Relaxed structures from a DFT study of ZrCl4 adsorbed on fluorinated α-Al2O3(0001), with 15.3 bridging F per nm²

They can include metastable forms and reference structures, such as a clean host or a free molecule. Learned potentials proposed many of the starting structures, and made any amorphous part.

A slab (Al42Cl4F42O42Zr), relaxed in r2SCAN+rVV10 with the first 28 atoms held:
131
Lattice="12.5758 0 0 -6.2879 10.891 0 0 0 27" pbc="T T F"
F 10.91 0.639 5
F 1.387 1.123 5.001
F 3.873 1.349 5.001
F 6.419 2.195 5.001
F 9.472 2.679 5
F -0.618 2.905 5
F 1.928 3.751 5
F 4.981 4.235 5
F 7.466 4.461 5
F -2.563 5.307 5
F 0.489 5.791 5
F 2.975 6.017 5
F 5.521 6.863 5
F -4.002 7.347 5
F -1.516 7.573 5
F 1.03 8.419 5.001
F 4.082 8.903 5
F 6.568 9.129 5
F -3.462 9.975 5
F -0.409 10.459 5
F 2.077 10.684 5
Al 5.391 1.038 5.824
Al 0.899 2.593 5.824
Al 8.984 4.149 5.824
Al 4.492 5.705 5.824
Al 0.001 7.261 5.824
Al -4.49 8.817 5.824
Al 3.594 10.373 5.824
Al 2.696 0.519 6.154
Al 10.78 2.075 6.153
Al 6.289 3.631 6.154
Al 1.797 5.186 6.153
Al -2.694 6.742 6.153
Al 5.391 8.298 6.153
Al 0.899 9.854 6.154
O 4.28 0.076 7.067
O 6.779 0.556 7.067
O 9.605 0.924 7.067
O -0.212 1.632 7.067
O 2.287 2.112 7.066
O 5.114 2.48 7.067
O 7.873 3.188 7.067
O 10.371 3.667 7.066
O 0.622 4.036 7.066
O 3.381 4.744 7.066
O 5.88 5.223 7.067
O 8.706 5.591 7.066
O -1.11 6.3 7.066
O 1.389 6.78 7.067
O 4.215 7.148 7.066
O 6.975 7.856 7.066
O -3.103 8.335 7.066
O -0.276 8.704 7.067
O 2.483 9.412 7.067
O 4.982 9.892 7.067
O -4.767 10.259 7.067
Al 0.001 0 7.883
Al 8.085 1.556 7.883
Al 3.594 3.111 7.882
Al -0.898 4.668 7.881
Al 7.187 6.224 7.882
Al 2.696 7.78 7.881
Al -1.796 9.335 7.883
Al 5.391 1.037 8.426
Al 0.898 2.592 8.425
Al 8.983 4.149 8.426
Al 4.493 5.705 8.425
Al 0.001 7.262 8.425
Al -4.491 8.817 8.425
Al 3.594 10.373 8.426
O 8.362 0.112 9.243
O 11.188 0.483 9.243
O 1.112 0.961 9.241
O 3.871 1.668 9.241
O 6.697 2.038 9.243
O 9.197 2.517 9.243
O -0.621 3.225 9.243
O 2.206 3.594 9.24
O 4.705 4.073 9.243
O 7.463 4.78 9.242
O -2.286 5.15 9.24
O 0.214 5.629 9.24
O 2.973 6.336 9.24
O 5.799 6.706 9.241
O 8.298 7.184 9.241
O -1.52 7.892 9.241
O 1.308 8.261 9.243
O 3.808 8.741 9.241
O 6.565 9.448 9.241
O -3.184 9.817 9.241
O -0.683 10.296 9.243
Al 2.696 0.516 10.161
Al 10.781 2.075 10.164
Al 6.288 3.631 10.164
Al 1.798 5.186 10.153
Al -2.696 6.743 10.161
Al 5.392 8.299 10.161
Al 0.899 9.853 10.164
Al 0.001 0.001 10.478
Al 8.085 1.556 10.478
Al 3.594 3.109 10.477
Al -0.899 4.669 10.476
Al 7.186 6.223 10.478
Al 2.698 7.78 10.477
Al -1.795 9.334 10.478
F 7.056 0.4 11.312
F 9.601 1.242 11.312
F -0.482 1.471 11.312
F 2.562 1.954 11.305
F 5.107 2.797 11.312
F 7.6 3.025 11.312
F -1.927 3.515 11.312
F 0.618 4.359 11.311
F 3.103 4.578 11.311
F 6.155 5.069 11.311
F 8.702 5.908 11.309
F -1.384 6.14 11.304
F 1.671 6.621 11.311
F 4.215 7.464 11.305
F 6.703 7.694 11.31
F -2.828 8.181 11.31
F -0.28 9.018 11.312
F 2.212 9.247 11.313
F 5.258 9.737 11.31
F -4.772 10.575 11.31
F -2.28 10.805 11.31
Cl 1.549 2.984 14.233
Cl 3.798 6.065 14.245
Cl 0.008 6.473 14.216
Zr 1.779 5.175 14.978
Cl 1.759 5.184 17.3

A slab (Al42Cl4F42O42Zr), relaxed in r2SCAN+rVV10 with the first 28 atoms held:
131
Lattice="12.5758 0 0 -6.2879 10.891 0 0 0 27" pbc="T T F"
F 10.91 0.639 5
F 1.387 1.123 5.001
F 3.873 1.349 5.001
F 6.419 2.195 5.001
F 9.472 2.679 5
F -0.618 2.905 5
F 1.928 3.751 5
F 4.981 4.235 5
F 7.466 4.461 5
F -2.563 5.307 5
F 0.489 5.791 5
F 2.975 6.017 5
F 5.521 6.863 5
F -4.002 7.347 5
F -1.516 7.573 5
F 1.03 8.419 5.001
F 4.082 8.903 5
F 6.568 9.129 5
F -3.462 9.975 5
F -0.409 10.459 5
F 2.077 10.684 5
Al 5.391 1.038 5.824
Al 0.899 2.593 5.824
Al 8.984 4.149 5.824
Al 4.492 5.705 5.824
Al 0.001 7.261 5.824
Al -4.49 8.817 5.824
Al 3.594 10.373 5.824
Al 2.696 0.519 6.153
Al 10.78 2.075 6.152
Al 6.289 3.631 6.153
Al 1.797 5.186 6.152
Al -2.694 6.742 6.152
Al 5.391 8.298 6.152
Al 0.899 9.854 6.153
O 4.28 0.076 7.066
O 6.778 0.556 7.066
O 9.605 0.924 7.066
O -0.212 1.632 7.066
O 2.287 2.112 7.066
O 5.113 2.48 7.066
O 7.873 3.188 7.066
O 10.371 3.668 7.066
O 0.622 4.036 7.066
O 3.381 4.744 7.065
O 5.88 5.224 7.065
O 8.706 5.591 7.066
O -1.11 6.3 7.066
O 1.388 6.78 7.065
O 4.215 7.148 7.065
O 6.975 7.856 7.065
O -3.102 8.336 7.066
O -0.276 8.703 7.066
O 2.483 9.412 7.066
O 4.982 9.891 7.066
O -4.767 10.259 7.066
Al 0.001 0 7.881
Al 8.085 1.556 7.881
Al 3.594 3.112 7.881
Al -0.898 4.668 7.881
Al 7.187 6.224 7.881
Al 2.695 7.779 7.881
Al -1.796 9.335 7.882
Al 5.39 1.037 8.425
Al 0.899 2.593 8.425
Al 8.984 4.149 8.425
Al 4.492 5.705 8.424
Al 0.001 7.262 8.425
Al -4.489 8.816 8.425
Al 3.594 10.373 8.425
O 8.362 0.113 9.242
O 11.188 0.483 9.242
O 1.113 0.961 9.242
O 3.87 1.669 9.241
O 6.698 2.038 9.239
O 9.197 2.517 9.242
O -0.621 3.224 9.242
O 2.206 3.594 9.242
O 4.705 4.073 9.239
O 7.463 4.78 9.242
O -2.286 5.15 9.242
O 0.213 5.628 9.239
O 2.972 6.337 9.239
O 5.8 6.706 9.239
O 8.299 7.184 9.241
O -1.519 7.892 9.242
O 1.308 8.263 9.241
O 3.808 8.74 9.242
O 6.565 9.449 9.239
O -3.184 9.818 9.242
O -0.684 10.296 9.242
Al 2.696 0.519 10.164
Al 10.78 2.075 10.163
Al 6.289 3.629 10.157
Al 1.796 5.187 10.157
Al -2.694 6.742 10.163
Al 5.392 8.299 10.157
Al 0.9 9.854 10.163
Al 0 0 10.476
Al 8.085 1.557 10.477
Al 3.594 3.112 10.477
Al -0.897 4.667 10.476
Al 7.187 6.224 10.477
Al 2.696 7.779 10.477
Al -1.796 9.335 10.477
F 7.057 0.402 11.311
F 9.6 1.244 11.311
F -0.486 1.468 11.311
F 2.565 1.959 11.312
F 5.112 2.793 11.302
F 7.598 3.027 11.309
F -1.925 3.513 11.311
F 0.62 4.354 11.309
F 3.113 4.59 11.305
F 6.148 5.069 11.305
F 8.7 5.909 11.312
F -1.383 6.136 11.311
F 1.66 6.624 11.301
F 4.216 7.457 11.305
F 6.704 7.698 11.302
F -2.825 8.18 11.311
F -0.281 9.022 11.311
F 2.211 9.247 11.312
F 5.259 9.734 11.309
F -4.773 10.578 11.311
F -2.282 10.804 11.311
Cl 4.018 3.558 14.304
Cl 6.58 6.397 14.301
Cl 2.839 7.196 14.303
Zr 4.48 5.718 15.033
Cl 4.481 5.717 17.353

A slab (Al42Cl4F42O42Zr), relaxed in r2SCAN+rVV10 with the first 28 atoms held:
131
Lattice="12.5758 0 0 -6.2879 10.891 0 0 0 27" pbc="T T F"
F 10.91 0.639 5
F 1.387 1.123 5.001
F 3.873 1.349 5.001
F 6.419 2.195 5.001
F 9.472 2.679 5
F -0.618 2.905 5
F 1.928 3.751 5
F 4.981 4.235 5
F 7.466 4.461 5
F -2.563 5.307 5
F 0.489 5.791 5
F 2.975 6.017 5
F 5.521 6.863 5
F -4.002 7.347 5
F -1.516 7.573 5
F 1.03 8.419 5.001
F 4.082 8.903 5
F 6.568 9.129 5
F -3.462 9.975 5
F -0.409 10.459 5
F 2.077 10.684 5
Al 5.391 1.038 5.824
Al 0.899 2.593 5.824
Al 8.984 4.149 5.824
Al 4.492 5.705 5.824
Al 0.001 7.261 5.824
Al -4.49 8.817 5.824
Al 3.594 10.373 5.824
Al 2.696 0.519 6.153
Al 10.78 2.075 6.152
Al 6.289 3.631 6.153
Al 1.797 5.186 6.152
Al -2.694 6.742 6.152
Al 5.391 8.298 6.152
Al 0.899 9.854 6.153
O 4.28 0.076 7.066
O 6.779 0.556 7.066
O 9.605 0.924 7.066
O -0.212 1.632 7.066
O 2.287 2.112 7.066
O 5.114 2.48 7.066
O 7.873 3.188 7.066
O 10.371 3.667 7.066
O 0.622 4.036 7.066
O 3.382 4.744 7.066
O 5.88 5.223 7.066
O 8.706 5.591 7.065
O -1.11 6.3 7.066
O 1.389 6.78 7.066
O 4.215 7.147 7.066
O 6.975 7.856 7.065
O -3.103 8.335 7.065
O -0.276 8.704 7.066
O 2.483 9.412 7.066
O 4.982 9.892 7.066
O -4.768 10.259 7.066
Al 0.001 0 7.881
Al 8.085 1.556 7.882
Al 3.594 3.111 7.881
Al -0.898 4.668 7.881
Al 7.187 6.224 7.881
Al 2.696 7.78 7.881
Al -1.796 9.335 7.881
Al 5.391 1.037 8.426
Al 0.898 2.592 8.425
Al 8.983 4.149 8.426
Al 4.493 5.705 8.425
Al 0.001 7.262 8.425
Al -4.491 8.817 8.425
Al 3.594 10.373 8.426
O 8.362 0.112 9.243
O 11.188 0.483 9.243
O 1.112 0.96 9.24
O 3.871 1.669 9.241
O 6.697 2.038 9.243
O 9.197 2.517 9.243
O -0.62 3.225 9.243
O 2.206 3.594 9.24
O 4.705 4.073 9.243
O 7.463 4.78 9.242
O -2.286 5.149 9.24
O 0.214 5.628 9.241
O 2.972 6.336 9.24
O 5.8 6.706 9.24
O 8.299 7.184 9.24
O -1.52 7.893 9.24
O 1.308 8.261 9.244
O 3.807 8.741 9.241
O 6.565 9.448 9.24
O -3.183 9.817 9.241
O -0.683 10.296 9.243
Al 2.695 0.517 10.16
Al 10.781 2.075 10.165
Al 6.288 3.63 10.165
Al 1.797 5.186 10.153
Al -2.695 6.743 10.16
Al 5.392 8.298 10.16
Al 0.899 9.853 10.165
Al 0.001 0 10.477
Al 8.085 1.556 10.478
Al 3.593 3.111 10.477
Al -0.898 4.668 10.477
Al 7.187 6.223 10.477
Al 2.697 7.779 10.478
Al -1.795 9.335 10.477
F 7.057 0.4 11.312
F 9.6 1.244 11.312
F -0.484 1.469 11.312
F 2.56 1.955 11.302
F 5.106 2.799 11.313
F 7.598 3.024 11.312
F -1.925 3.514 11.313
F 0.621 4.354 11.31
F 3.106 4.584 11.31
F 6.157 5.069 11.311
F 8.703 5.91 11.309
F -1.383 6.142 11.301
F 1.665 6.621 11.31
F 4.215 7.462 11.301
F 6.703 7.693 11.309
F -2.826 8.181 11.309
F -0.281 9.02 11.312
F 2.21 9.245 11.313
F 5.259 9.735 11.309
F -4.772 10.576 11.309
F -2.282 10.804 11.31
Cl 2.354 3.072 14.293
Cl -0.324 5.792 14.292
Cl 3.369 6.753 14.3
Zr 1.799 5.204 15.035
Cl 1.795 5.201 17.356

A slab (Al42Cl4F42O42Zr), relaxed in r2SCAN+rVV10 with the first 28 atoms held:
131
Lattice="12.5758 0 0 -6.2879 10.891 0 0 0 27" pbc="T T F"
F 10.91 0.639 5
F 1.387 1.123 5.001
F 3.873 1.349 5.001
F 6.419 2.195 5.001
F 9.472 2.679 5
F -0.618 2.905 5
F 1.928 3.751 5
F 4.981 4.235 5
F 7.466 4.461 5
F -2.563 5.307 5
F 0.489 5.791 5
F 2.975 6.017 5
F 5.521 6.863 5
F -4.002 7.347 5
F -1.516 7.573 5
F 1.03 8.419 5.001
F 4.082 8.903 5
F 6.568 9.129 5
F -3.462 9.975 5
F -0.409 10.459 5
F 2.077 10.684 5
Al 5.391 1.038 5.824
Al 0.899 2.593 5.824
Al 8.984 4.149 5.824
Al 4.492 5.705 5.824
Al 0.001 7.261 5.824
Al -4.49 8.817 5.824
Al 3.594 10.373 5.824
Al 2.696 0.519 6.153
Al 10.78 2.075 6.152
Al 6.289 3.631 6.153
Al 1.797 5.186 6.152
Al -2.694 6.742 6.152
Al 5.391 8.298 6.152
Al 0.899 9.854 6.153
O 4.28 0.076 7.066
O 6.779 0.556 7.066
O 9.605 0.924 7.066
O -0.212 1.632 7.066
O 2.287 2.112 7.066
O 5.114 2.48 7.066
O 7.873 3.188 7.066
O 10.371 3.667 7.066
O 0.622 4.036 7.066
O 3.382 4.744 7.066
O 5.88 5.224 7.066
O 8.706 5.591 7.065
O -1.11 6.3 7.065
O 1.389 6.78 7.066
O 4.215 7.147 7.065
O 6.975 7.856 7.065
O -3.103 8.336 7.065
O -0.276 8.704 7.066
O 2.483 9.412 7.066
O 4.982 9.892 7.066
O -4.767 10.259 7.066
Al 0.001 0 7.881
Al 8.085 1.556 7.882
Al 3.594 3.111 7.88
Al -0.898 4.668 7.88
Al 7.187 6.224 7.881
Al 2.696 7.78 7.88
Al -1.796 9.335 7.882
Al 5.391 1.037 8.426
Al 0.898 2.592 8.425
Al 8.983 4.149 8.426
Al 4.493 5.705 8.425
Al 0.001 7.262 8.425
Al -4.49 8.817 8.425
Al 3.594 10.373 8.426
O 8.362 0.113 9.243
O 11.189 0.483 9.242
O 1.112 0.961 9.241
O 3.871 1.668 9.24
O 6.697 2.038 9.243
O 9.197 2.517 9.243
O -0.62 3.225 9.243
O 2.205 3.594 9.24
O 4.705 4.073 9.243
O 7.463 4.78 9.242
O -2.286 5.15 9.24
O 0.214 5.629 9.24
O 2.973 6.336 9.24
O 5.8 6.706 9.241
O 8.298 7.185 9.241
O -1.52 7.892 9.241
O 1.308 8.261 9.243
O 3.808 8.741 9.24
O 6.565 9.448 9.241
O -3.183 9.817 9.241
O -0.683 10.296 9.243
Al 2.696 0.517 10.161
Al 10.781 2.075 10.165
Al 6.288 3.631 10.165
Al 1.798 5.186 10.153
Al -2.696 6.743 10.161
Al 5.392 8.299 10.161
Al 0.899 9.853 10.165
Al 0.001 0.001 10.477
Al 8.085 1.556 10.477
Al 3.594 3.11 10.476
Al -0.899 4.669 10.476
Al 7.186 6.223 10.477
Al 2.698 7.78 10.476
Al -1.795 9.335 10.477
F 7.057 0.4 11.312
F 9.6 1.244 11.312
F -0.484 1.47 11.312
F 2.563 1.954 11.304
F 5.107 2.799 11.313
F 7.599 3.024 11.312
F -1.925 3.514 11.313
F 0.618 4.361 11.311
F 3.102 4.577 11.311
F 6.157 5.069 11.312
F 8.701 5.91 11.31
F -1.385 6.139 11.304
F 1.673 6.621 11.311
F 4.214 7.466 11.304
F 6.702 7.693 11.31
F -2.826 8.181 11.31
F -0.281 9.02 11.312
F 2.211 9.246 11.313
F 5.26 9.737 11.31
F -4.772 10.576 11.31
F -2.281 10.804 11.31
Cl 1.6 3.009 14.227
Cl 3.81 6.119 14.224
Cl 0.014 6.478 14.225
Zr 1.808 5.202 14.97
Cl 1.809 5.207 17.291
